Relaxed structures: P4/nmm BaHfN2(001) on I4/mmm Ba2SnO4(001)

1 cell of BaHfN2(001) on 1 of Ba2SnO4(001), with [010] along [010]; the film is strained by +0.5% and +0.5% in the plane and −0.4% along its normal. The learned potential PET-MAD placed the film on the substrate, for up to three pairs of terminations. DFT then relaxed up to 6 Å on each side of the interface, with the rest of the substrate held and the rest of the film rigid, and the same atoms of each slab alone.

The interface (12 Ba, 6 Hf, 12 N, 12 O and 3 Sn atoms), relaxed in r2SCAN+rVV10:
45
Lattice="4.1438 0 0 0 4.1438 0 0 0 56" pbc="T T F"
O 4.139 0.004 6.759
Ba 2.072 2.072 6.857
O 2.069 0.001 8.801
Sn 4.14 0.001 8.799
O 4.142 2.074 8.802
Ba 2.067 2.071 10.744
O 4.143 0.005 10.868
O 2.072 2.072 13.364
Ba 0 0 13.489
O 2.072 0 15.435
O 0 2.072 15.435
Sn 2.072 2.072 15.435
Ba 0 0 17.381
O 2.072 2.072 17.506
O 0.004 0.002 20.01
Ba 2.075 2.074 20.137
Sn 0.004 0.002 22.073
O 2.076 0.002 22.08
O 0.004 2.074 22.08
Ba 2.076 2.075 24.034
O 0.004 0.003 24.136
Ba 0.006 0.004 26.695
N 2.077 2.079 26.881
Hf 2.078 2.078 28.853
N 2.078 0.006 29.56
N 0.006 2.078 29.56
Hf 0.006 0.006 30.269
N 0.006 0.007 32.239
Ba 2.078 2.079 32.452
Ba 0.006 0.007 34.98
N 2.078 2.079 35.192
Hf 2.078 2.079 37.171
N 2.078 0.007 37.88
N 0.006 2.079 37.877
Hf 0.006 0.007 38.586
N 0.006 0.007 40.565
Ba 2.078 2.079 40.777
Ba 0.006 0.007 43.305
N 2.078 2.079 43.518
Hf 2.08 2.079 45.492
N 2.079 0.006 46.193
N 0.007 2.078 46.193
Hf 0.006 0.006 46.905
N 0.005 0.004 48.864
Ba 2.083 2.077 49.192

The strained slab of P4/nmm BaHfN2(001) alone (6 Ba, 6 Hf and 12 N atoms), relaxed in r2SCAN+rVV10:
24
Lattice="4.1438 0 0 0 4.1438 0 0 0 35.84" pbc="T T F"
Ba 4.127 4.142 6.67
N 2.1 2.098 6.939
Hf 2.082 2.088 8.901
N 2.082 0.016 9.609
N 0.009 2.088 9.609
Hf 0.01 0.016 10.316
N 0.007 0.016 12.288
Ba 2.079 2.088 12.5
Ba 0.007 0.016 15.028
N 2.079 2.088 15.241
Hf 2.079 2.088 17.219
N 2.079 0.017 17.928
N 0.007 2.088 17.925
Hf 0.007 0.016 18.634
N 0.007 0.016 20.613
Ba 2.079 2.088 20.825
Ba 0.007 0.016 23.353
N 2.079 2.088 23.566
Hf 2.081 2.088 25.541
N 2.08 0.016 26.241
N 0.008 2.087 26.241
Hf 0.007 0.015 26.953
N 0.006 0.013 28.912
Ba 2.084 2.086 29.24
